Relaxed point defects in GaAs (F-43m)

Each is one defect in a periodic cell, named by the atoms that it adds and removes. Nearby atoms may have rearranged, and its site needn't be the most stable one. Unless it was free, the lattice is the bulk crystal's, which may come from another functional.

Al in place of one As atom (AlAs63Ga64, charge -2), relaxed in r2SCAN:
128
Lattice="-11.3329 0 11.3329 0 11.3329 11.3329 -11.3329 11.3329 0" pbc="T T T"
Ga -5.661 2.828 2.832
Ga -8.508 5.677 2.831
Ga -11.344 8.523 2.846
Ga -14.149 11.326 2.846
As -7.086 7.091 4.248
As -4.249 4.251 4.251
As -9.899 9.908 4.264
As -12.77 12.769 4.272
Ga -11.342 11.326 5.645
Ga -8.505 2.83 5.679
Ga -11.34 5.668 5.68
Ga -5.674 5.666 5.658
Ga -14.169 8.496 5.677
Ga -8.52 8.501 5.667
Ga -16.997 11.326 5.675
Ga -14.173 14.152 5.673
As -7.081 4.252 7.085
As -9.913 7.084 7.085
As -4.25 7.085 7.078
As -12.747 9.915 7.09
As -7.084 9.919 7.078
As -15.583 12.75 7.086
As -9.919 12.75 7.069
As -12.751 15.585 7.082
Ga -11.333 2.834 8.54
Ga -14.163 5.662 8.511
Ga -8.516 5.671 8.497
Ga -16.999 8.498 8.507
Ga -11.337 8.49 8.501
Ga -5.669 8.507 8.499
Ga -19.829 11.329 8.528
Ga -14.17 11.327 8.499
Ga -8.505 11.338 8.491
Ga -16.993 14.153 8.495
Ga -11.329 14.163 8.492
Ga -14.162 17 8.502
As -9.882 4.261 9.91
As -12.741 7.075 9.928
As -7.079 7.084 9.914
As -15.58 9.917 9.922
As -9.915 9.913 9.917
As -4.247 9.917 9.917
As -7.081 12.747 9.917
As -18.396 12.772 9.899
As -12.753 12.752 9.917
As -15.582 15.586 9.915
As -9.92 15.588 9.917
As -12.75 18.422 9.918
Ga -14.131 2.834 11.336
Ga -11.332 5.629 11.337
Ga -16.993 5.669 11.33
Ga -19.827 8.53 11.329
Ga -14.168 8.492 11.33
Ga -8.503 8.488 11.339
Ga -17.025 11.328 11.33
Ga -11.335 11.331 11.332
Ga -5.655 11.337 11.34
Ga -14.177 14.163 11.34
Ga -8.498 14.17 11.331
Ga -16.994 17.005 11.349
Ga -11.328 17.014 11.342
Ga -22.63 11.357 11.385
Ga -19.85 14.128 11.365
Ga -14.17 19.831 11.351
As -7.081 9.914 12.75
Al -21.252 12.768 12.744
As -18.402 15.599 12.725
As -12.752 15.587 12.749
As -15.583 18.418 12.75
As -12.769 21.237 12.736
As -12.76 4.261 12.786
As -15.583 7.085 12.753
As -9.918 7.069 12.753
As -18.406 9.91 12.774
As -12.751 9.915 12.752
As -15.599 12.749 12.752
As -9.916 12.751 12.751
As -4.235 12.752 12.755
As -7.082 15.586 12.753
As -9.916 18.439 12.754
Ga -16.999 8.501 14.148
Ga -19.881 11.37 14.126
Ga -22.637 14.122 14.145
Ga -14.171 5.672 14.151
Ga -11.329 8.492 14.166
Ga -14.175 11.339 14.165
Ga -8.498 11.33 14.17
Ga -17.027 14.171 14.172
Ga -11.336 14.17 14.171
Ga -19.832 16.971 14.171
Ga -14.173 17.002 14.174
Ga -16.999 19.825 14.173
As -12.751 7.083 15.586
As -15.59 9.921 15.582
As -9.915 9.915 15.59
As -18.413 12.726 15.588
As -7.083 12.749 15.59
As -12.75 12.751 15.59
As -21.278 15.597 15.596
As -15.586 15.581 15.587
As -9.917 15.586 15.59
As -18.418 18.41 15.583
As -12.755 18.412 15.59
As -15.586 21.243 15.588
Ga -14.163 8.511 16.994
Ga -11.328 11.338 17.013
Ga -17.002 11.358 16.999
Ga -19.831 14.17 16.971
Ga -14.171 14.171 17.01
Ga -22.649 17.005 17.005
Ga -17 16.998 17.007
Ga -19.827 19.826 17.006
As -12.75 9.919 18.423
As -15.583 12.746 18.419
As -9.916 12.751 18.437
As -18.42 15.577 18.417
As -12.747 15.577 18.428
As -21.252 18.42 18.419
As -15.583 18.41 18.427
As -18.416 21.247 18.42
Ga -14.167 11.356 19.835
Ga -16.993 14.169 19.831
Ga -19.829 17.003 19.829
Ga -22.648 19.834 19.834
As -21.273 21.242 21.241
As -12.753 12.718 21.251
As -15.578 15.574 21.258
As -18.418 18.414 21.254

Al in place of one As atom (AlAs63Ga64, atomic moments summing to 1.1 μB), relaxed in r2SCAN:
128
Lattice="-11.3329 0 11.3329 0 11.3329 11.3329 -11.3329 11.3329 0" pbc="T T T"
Ga -8.499 5.67 2.835
Ga -2.846 5.676 2.836
Ga -11.318 8.518 2.839
Ga -5.658 8.492 2.835
Ga -0.061 2.872 2.856
As -4.248 4.244 4.251
As -7.077 7.078 4.255
As -9.885 9.909 4.264
As -12.759 12.735 4.26
Ga -2.839 2.839 5.676
Ga -5.665 5.664 5.67
Ga -8.499 8.49 5.675
Ga -2.828 8.496 5.669
Ga -11.316 11.319 5.66
Ga -5.644 11.331 5.688
Ga -11.333 17.002 5.676
As -7.083 4.244 7.085
As -9.921 7.083 7.086
As -4.247 7.079 7.088
As -12.749 9.917 7.079
As -7.078 9.91 7.088
As -15.584 12.737 7.085
As -9.913 12.747 7.079
As -12.747 15.579 7.087
Ga -5.66 2.839 8.497
Ga -8.5 5.676 8.487
Ga -17 8.497 8.502
Ga -11.336 8.503 8.5
Ga -5.668 8.496 8.505
Ga -14.161 11.328 8.503
Ga -8.498 11.331 8.497
Ga -2.853 11.331 8.48
Ga -11.327 14.161 8.499
Ga -5.672 14.169 8.499
Ga -14.164 17 8.504
Ga -8.497 16.999 8.502
Ga -11.333 19.831 8.501
As -9.927 4.265 9.895
As -12.752 7.085 9.914
As -7.087 7.077 9.922
As -15.585 9.917 9.917
As -9.916 9.917 9.917
As -4.251 9.915 9.919
As -18.406 12.734 9.91
As -12.746 12.749 9.917
As -7.085 12.749 9.917
As -15.579 15.577 9.921
As -9.916 15.582 9.917
As -12.745 18.414 9.92
Ga -8.485 2.873 11.275
Ga -11.336 5.672 11.33
Ga -19.828 8.519 11.347
Ga -14.166 8.501 11.33
Ga -8.503 8.501 11.336
Ga -2.834 8.497 11.331
Ga -17.002 11.318 11.35
Ga -11.333 11.331 11.336
Ga -5.669 11.334 11.334
Ga -14.163 14.159 11.34
Ga -8.499 14.167 11.335
Ga -2.844 14.166 11.322
Ga -16.992 17.001 11.331
Ga -11.327 16.999 11.339
Ga -5.672 17.002 11.331
As -12.77 4.262 12.74
As -15.581 7.082 12.745
As -4.249 12.749 12.749
As -12.747 21.254 12.741
As -9.918 7.081 12.75
As -18.404 9.911 12.781
As -12.75 9.915 12.752
As -7.084 9.916 12.752
Al -21.233 12.721 12.764
As -15.584 12.747 12.752
As -9.915 12.748 12.751
As -18.415 15.577 12.753
As -12.748 15.582 12.752
As -7.082 15.584 12.752
As -15.584 18.417 12.756
As -9.913 18.422 12.752
Ga -8.504 5.662 14.165
Ga -11.332 8.5 14.166
Ga -5.671 8.498 14.17
Ga -14.168 11.331 14.17
Ga -8.501 11.332 14.169
Ga -2.835 11.325 14.159
Ga -19.815 11.379 14.19
Ga -17.003 14.153 14.18
Ga -11.332 14.165 14.17
Ga -5.667 14.163 14.164
Ga -14.162 17 14.17
As -12.744 7.076 15.582
As -15.576 9.909 15.589
As -9.916 9.915 15.585
As -18.376 12.731 15.624
As -12.749 12.748 15.584
As -7.082 12.749 15.584
As -21.249 15.578 15.585
As -15.583 15.584 15.58
As -9.914 15.583 15.585
As -18.42 18.411 15.581
As -12.744 18.424 15.577
As -15.584 21.247 15.581
Ga -11.332 11.333 17.001
Ga -5.67 11.326 16.997
Ga -19.821 14.154 16.992
Ga -14.166 14.168 16.997
Ga -8.502 14.161 17
Ga -17 16.997 16.998
Ga -11.335 17.002 16.996
Ga -19.83 19.831 16.998
Ga -14.165 19.831 16.997
As -12.747 9.913 18.417
As -9.916 12.748 18.42
As -15.581 12.756 18.419
As -18.42 15.585 18.414
As -12.753 15.589 18.41
As -21.244 18.417 18.417
As -15.586 18.418 18.413
As -18.417 21.246 18.417
Ga -11.344 14.165 19.824
Ga -14.17 17.001 19.83
Ga -19.839 22.657 19.834
As -12.791 12.753 21.21
As -15.591 15.589 21.246
As -18.424 18.424 21.254
As -21.26 21.255 21.255
Ga -11.377 11.384 22.624

Al in place of one As atom (AlAs63Ga64, charge +2), relaxed in r2SCAN:
128
Lattice="-11.3329 0 11.3329 0 11.3329 11.3329 -11.3329 11.3329 0" pbc="T T T"
Ga -8.502 8.519 0.02
Ga -2.857 5.679 2.847
Ga -11.31 8.519 2.826
Ga -5.655 8.493 2.849
Ga -0.122 2.92 2.921
As -4.255 4.234 4.242
As -7.08 7.075 4.25
As -9.889 9.915 4.26
As -12.763 12.706 4.264
Ga -2.849 2.855 5.682
Ga -5.663 5.667 5.664
Ga -0.019 5.673 5.683
Ga -8.482 8.491 5.678
Ga -2.83 8.487 5.663
Ga -11.309 11.316 5.685
Ga -5.631 11.31 5.7
Ga -8.48 14.152 5.691
As -7.087 4.237 7.071
As -9.924 7.081 7.078
As -4.244 7.07 7.085
As -12.751 9.909 7.081
As -7.077 9.906 7.094
As -15.584 12.72 7.081
As -9.908 12.744 7.091
As -12.741 15.566 7.093
Ga -5.651 2.856 8.482
Ga -8.484 5.681 8.472
Ga -11.332 8.5 8.499
Ga -5.664 8.488 8.501
Ga -0.015 8.498 8.492
Ga -14.156 11.328 8.508
Ga -8.495 11.326 8.508
Ga -2.871 11.311 8.455
Ga -11.32 14.156 8.513
Ga -5.676 14.165 8.497
Ga -14.161 17.001 8.502
Ga -8.5 17.003 8.509
As -9.95 4.255 9.884
As -12.759 7.085 9.904
As -7.092 7.072 9.923
As -15.584 9.912 9.913
As -9.918 9.913 9.914
As -4.256 9.913 9.916
As -18.4 12.706 9.899
As -12.743 12.744 9.919
As -7.085 12.749 9.915
As -15.569 15.564 9.923
As -9.911 15.582 9.919
As -12.74 18.409 9.922
Ga -8.422 2.923 11.196
Ga -11.34 5.687 11.324
Ga -5.65 5.67 11.31
Ga -14.165 8.501 11.329
Ga -8.506 8.505 11.332
Ga -2.834 8.5 11.312
Ga -11.329 11.329 11.335
Ga -5.68 11.33 11.329
Ga -14.148 14.156 11.344
Ga -8.499 14.164 11.334
Ga -2.876 14.168 11.306
Ga -11.322 16.994 11.341
Ga -5.681 17.009 11.328
Ga -16.982 11.319 11.356
As -12.77 4.247 12.716
As -15.584 7.082 12.737
As -9.92 7.082 12.742
As -12.749 9.911 12.744
As -7.088 9.912 12.747
As -9.914 12.745 12.746
As -4.262 12.748 12.738
As -7.084 15.585 12.744
As -12.736 21.268 12.74
As -18.409 9.92 12.775
Al -21.232 12.681 12.759
As -15.571 12.744 12.755
As -18.419 15.558 12.767
As -12.741 15.582 12.753
As -15.581 18.414 12.755
As -9.91 18.417 12.752
Ga -2.856 11.325 14.144
Ga -8.51 5.672 14.155
Ga -11.331 8.505 14.158
Ga -5.677 8.496 14.159
Ga -14.154 11.327 14.168
Ga -8.504 11.33 14.16
Ga -19.769 11.389 14.243
Ga -16.975 14.151 14.182
Ga -11.326 14.161 14.163
Ga -5.68 14.16 14.154
Ga -14.153 17.002 14.162
Ga -8.497 16.997 14.164
As -12.74 7.071 15.571
As -15.569 9.908 15.584
As -9.917 9.911 15.576
As -18.354 12.744 15.644
As -12.748 12.75 15.579
As -7.087 12.746 15.574
As -21.23 15.561 15.585
As -15.575 15.594 15.579
As -9.917 15.585 15.576
As -18.421 18.407 15.575
As -12.743 18.435 15.569
As -15.588 21.241 15.574
Ga -8.502 8.497 16.987
Ga -11.333 11.33 16.984
Ga -5.678 11.327 16.983
Ga -14.166 14.166 16.987
Ga -8.507 14.16 16.982
Ga -17 17.001 16.993
Ga -11.333 17.008 16.98
Ga -14.167 19.834 16.991
As -12.747 9.911 18.404
As -9.923 12.749 18.401
As -15.584 12.759 18.411
As -18.414 15.596 18.421
As -12.763 15.604 18.39
As -21.24 18.414 18.415
As -15.588 18.422 18.406
As -18.418 21.24 18.407
Ga -8.516 11.323 19.805
Ga -11.359 14.169 19.782
Ga -14.176 17.005 19.821
Ga -17.002 19.834 19.829
As -12.823 12.77 21.173
As -15.605 15.6 21.234
As -18.426 18.435 21.252
As -21.256 21.261 21.254
Ga -11.428 11.402 22.555

Al in place of one As atom (AlAs63Ga64, charge -1, atomic moments summing to 0.6 μB), loosely relaxed in r2SCAN:
128
Lattice="-11.3329 0 11.3329 0 11.3329 11.3329 -11.3329 11.3329 0" pbc="T T T"
Ga -5.661 2.828 2.831
Ga -8.502 5.672 2.834
Ga -11.335 8.521 2.835
Ga -5.664 8.488 2.827
Ga -14.135 11.331 2.82
As -12.72 12.77 4.226
As -4.248 4.247 4.252
As -7.081 7.078 4.258
As -9.893 9.901 4.263
Ga -11.323 11.33 5.647
Ga -5.669 5.66 5.672
Ga -14.163 8.5 5.664
Ga -8.511 8.491 5.674
Ga -2.835 8.503 5.669
Ga -14.157 14.159 5.659
Ga -11.328 17.012 5.683
As -7.09 4.243 7.091
As -9.925 7.082 7.088
As -4.255 7.08 7.091
As -12.748 9.924 7.078
As -7.083 9.911 7.085
As -15.584 12.745 7.086
As -9.917 12.747 7.084
As -12.753 15.58 7.086
Ga -8.512 5.675 8.493
Ga -11.338 8.505 8.498
Ga -5.67 8.504 8.51
Ga -14.166 11.328 8.503
Ga -8.498 11.331 8.5
Ga -17.011 14.159 8.51
Ga -11.331 14.163 8.502
Ga -14.172 16.992 8.508
Ga -8.493 16.997 8.503
Ga -11.327 19.817 8.493
As -9.931 4.27 9.899
As -12.755 7.091 9.912
As -7.088 7.077 9.921
As -15.59 9.921 9.918
As -9.917 9.916 9.921
As -4.247 9.915 9.92
As -18.441 12.746 9.939
As -12.752 12.749 9.922
As -7.081 12.748 9.92
As -15.593 15.574 9.926
As -9.916 15.582 9.921
As -12.755 18.41 9.918
Ga -14.145 2.822 11.33
Ga -8.513 2.903 11.334
Ga -11.347 5.671 11.333
Ga -19.827 8.513 11.335
Ga -14.17 8.503 11.331
Ga -8.502 8.497 11.339
Ga -11.334 11.331 11.338
Ga -5.661 11.333 11.337
Ga -22.614 11.353 11.335
Ga -14.173 14.159 11.343
Ga -8.496 14.165 11.337
Ga -16.995 17.009 11.344
Ga -11.333 17.002 11.338
Ga -5.663 16.994 11.332
Ga -14.168 19.827 11.344
Ga -17.019 11.319 11.351
As -15.581 7.083 12.747
As -12.751 21.239 12.723
As -12.767 4.274 12.756
As -9.918 7.079 12.752
As -18.405 9.896 12.778
As -12.752 9.917 12.754
As -7.082 9.916 12.752
Al -21.261 12.727 12.76
As -15.594 12.745 12.754
As -9.916 12.75 12.754
As -4.241 12.747 12.752
As -18.404 15.6 12.761
As -12.753 15.581 12.752
As -7.082 15.583 12.755
As -15.585 18.416 12.757
As -9.918 18.422 12.752
Ga -11.281 2.905 14.134
Ga -19.858 11.353 14.139
Ga -14.177 5.675 14.159
Ga -11.334 8.495 14.168
Ga -14.176 11.33 14.17
Ga -8.498 11.331 14.168
Ga -17.019 14.149 14.183
Ga -11.336 14.166 14.17
Ga -19.828 17.006 14.179
Ga -14.17 16.998 14.171
Ga -16.989 19.84 14.17
As -12.754 7.081 15.587
As -15.589 9.912 15.588
As -9.917 9.916 15.583
As -18.41 12.716 15.599
As -12.753 12.747 15.584
As -7.081 12.75 15.583
As -21.247 15.614 15.614
As -15.588 15.579 15.58
As -9.916 15.583 15.584
As -18.405 18.425 15.585
As -12.748 18.417 15.579
As -15.567 21.259 15.578
Ga -16.996 11.346 17.011
Ga -11.336 11.33 17.003
Ga -19.823 14.156 16.991
Ga -14.171 14.169 17
Ga -8.505 14.16 17.002
Ga -16.997 16.997 17.001
Ga -11.339 16.999 16.999
Ga -19.824 19.836 16.999
Ga -16.994 22.661 16.994
As -12.752 9.913 18.42
As -9.919 12.747 18.42
As -15.582 12.751 18.419
As -18.415 15.579 18.417
As -12.748 15.579 18.416
As -21.24 18.417 18.416
As -15.579 18.417 18.414
As -18.411 21.254 18.417
Ga -14.174 11.347 19.829
Ga -16.994 14.169 19.837
Ga -11.351 14.15 19.844
Ga -14.166 16.995 19.832
Ga -16.998 19.829 19.832
Ga -19.844 22.652 19.841
As -12.76 12.718 21.24
As -21.265 21.22 21.228
As -15.574 15.578 21.255
As -18.413 18.415 21.253

Al in place of one As atom (AlAs63Ga64, charge +1, atomic moments summing to 0.5 μB), relaxed in r2SCAN:
128
Lattice="-11.3329 0 11.3329 0 11.3329 11.3329 -11.3329 11.3329 0" pbc="T T T"
Ga -8.5 8.513 0.012
Ga -8.496 5.662 2.833
Ga -2.852 5.685 2.841
Ga -11.316 8.513 2.83
Ga -5.656 8.484 2.845
As -4.249 4.238 4.243
As -12.726 12.727 4.228
As -7.079 7.07 4.256
As -9.885 9.903 4.26
Ga -2.827 2.849 5.664
Ga -5.664 5.661 5.669
Ga -0.009 5.678 5.68
Ga -8.49 8.489 5.677
Ga -2.832 8.495 5.669
Ga -11.305 11.32 5.662
Ga -5.641 11.321 5.694
Ga -8.478 14.151 5.678
As -7.09 4.238 7.084
As -9.925 7.081 7.078
As -4.247 7.07 7.086
As -12.749 9.922 7.073
As -7.078 9.906 7.091
As -15.58 12.733 7.081
As -9.91 12.746 7.085
As -12.741 15.571 7.088
Ga -5.667 2.847 8.5
Ga -8.493 5.685 8.48
Ga -17.003 8.5 8.5
Ga -11.333 8.508 8.491
Ga -5.664 8.495 8.502
Ga -0.007 8.487 8.492
Ga -14.158 11.331 8.505
Ga -8.494 11.329 8.502
Ga -2.861 11.323 8.471
Ga -11.323 14.157 8.508
Ga -5.67 14.167 8.496
Ga -14.166 16.994 8.502
Ga -8.497 16.998 8.506
As -9.951 4.267 9.887
As -12.763 7.1 9.9
As -7.087 7.075 9.922
As -15.589 9.921 9.915
As -9.917 9.916 9.913
As -4.25 9.909 9.916
As -18.433 12.717 9.934
As -12.745 12.745 9.92
As -7.083 12.75 9.913
As -15.581 15.567 9.927
As -9.913 15.58 9.917
As -12.748 18.404 9.917
Ga -8.458 2.952 11.253
Ga -11.347 5.698 11.319
Ga -5.653 5.677 11.323
Ga -14.171 8.507 11.331
Ga -8.503 8.506 11.332
Ga -2.834 8.493 11.323
Ga -11.327 11.332 11.336
Ga -5.67 11.332 11.326
Ga -14.157 14.154 11.344
Ga -8.499 14.162 11.331
Ga -2.855 14.157 11.306
Ga -11.326 16.995 11.337
Ga -5.675 17 11.327
Ga -17 11.316 11.363
As -12.777 4.267 12.717
As -15.584 7.08 12.737
As -9.918 7.086 12.747
As -12.749 9.916 12.747
As -7.082 9.916 12.746
As -4.254 12.747 12.742
As -9.916 12.751 12.749
As -7.084 15.58 12.745
As -12.744 21.245 12.731
As -18.407 9.902 12.783
Al -21.255 12.682 12.768
As -15.578 12.742 12.757
As -18.408 15.581 12.777
As -12.746 15.581 12.751
As -15.581 18.412 12.758
As -9.912 18.413 12.751
Ga -2.831 11.326 14.141
Ga -11.385 2.952 14.196
Ga -8.498 5.688 14.171
Ga -11.334 8.505 14.164
Ga -5.665 8.505 14.163
Ga -14.163 11.324 14.173
Ga -8.503 11.33 14.16
Ga -19.795 11.377 14.207
Ga -16.987 14.146 14.187
Ga -11.333 14.163 14.167
Ga -5.673 14.16 14.158
Ga -14.158 16.997 14.166
As -12.746 7.077 15.58
As -15.578 9.906 15.589
As -9.917 9.916 15.58
As -18.37 12.733 15.63
As -12.751 12.747 15.582
As -7.087 12.745 15.577
As -21.225 15.589 15.599
As -15.58 15.588 15.582
As -9.917 15.582 15.579
As -18.409 18.425 15.586
As -12.744 18.425 15.573
As -15.577 21.253 15.578
Ga -8.501 8.504 16.997
Ga -11.339 11.327 16.994
Ga -5.671 11.331 16.99
Ga -14.168 14.165 16.993
Ga -8.507 14.159 16.99
Ga -16.998 17 16.998
Ga -11.336 17 16.988
Ga -14.163 19.834 16.992
As -12.751 9.908 18.415
As -9.922 12.744 18.408
As -15.585 12.755 18.413
As -18.415 15.59 18.418
As -12.759 15.592 18.401
As -21.239 18.41 18.414
As -15.586 18.424 18.409
As -18.415 21.25 18.415
Ga -8.523 11.317 19.827
Ga -11.358 14.156 19.806
Ga -14.173 17.003 19.823
As -12.8 12.745 21.197
As -15.594 15.592 21.239
As -21.267 21.235 21.245
As -18.422 18.425 21.252
Ga -11.375 11.383 22.602
